Relaxed crystal structures

GaGe8As (Imm2), relaxed in r2SCAN:
{"group": "Imm2", "cell": {"a": 4.014, "b": 20.091, "c": 5.678}, "sites": [["Ga", "2a", 0, 0, 0], ["As", "2b", 0, 0.5, 0.7552], ["Ge", "4d", 0, 0.3987, 0.002], ["Ge", "4d", 0, 0.0995, 0.7516], ["Ge", "4d", 0, 0.2012, -0.0098], ["Ge", "4d", 0, 0.301, 0.7399]]}

BeGa2GeN4 (I-4), relaxed in r2SCAN:
{"group": "I-4", "cell": {"a": 4.357, "c": 8.64}, "sites": [["Ga", "2a", 0, 0, 0], ["Ge", "2b", 0, 0, 0.5], ["Ga", "2c", 0, 0.5, 0.25], ["Be", "2d", 0, 0.5, 0.75], ["N", "8g", 0.273, 0.2422, 0.1289]]}

LiGaGe2N4 (I-4), relaxed in r2SCAN:
{"group": "I-4", "cell": {"a": 4.476, "c": 8.711}, "sites": [["Ge", "2a", 0, 0, 0], ["Ga", "2b", 0, 0, 0.5], ["Ge", "2c", 0, 0.5, 0.25], ["Li", "2d", 0, 0.5, 0.75], ["N", "8g", 0.2264, 0.2574, 0.1222]]}

BeGa2GeN4 (P-42m), relaxed in r2SCAN:
{"group": "P-42m", "cell": {"a": 4.337, "c": 4.373}, "sites": [["Be", "1a", 0, 0, 0], ["Ge", "1d", 0.5, 0.5, 0], ["Ga", "2f", 0.5, 0, 0.5], ["N", "4n", 0.243, 0.243, 0.2318]]}

BeGa2GeN4 (Pc), relaxed in r2SCAN:
{"group": "Pn", "cell": {"a": 6.154, "b": 5.316, "c": 5.01, "beta": 90.07}, "sites": [["Ga", "2a", 0, 0.8406, 0], ["Be", "2a", 0.5, 0.8286, 0.0013], ["Ga", "2a", 0.251, 0.3332, 0.0006], ["Ge", "2a", 0.7498, 0.3292, 0.0016], ["N", "2a", 0.0073, 0.852, 0.3891], ["N", "2a", 0.4931, 0.8238, 0.3558], ["N", "2a", 0.2362, 0.336, 0.3896], ["N", "2a", 0.7643, 0.3207, 0.3741]]}
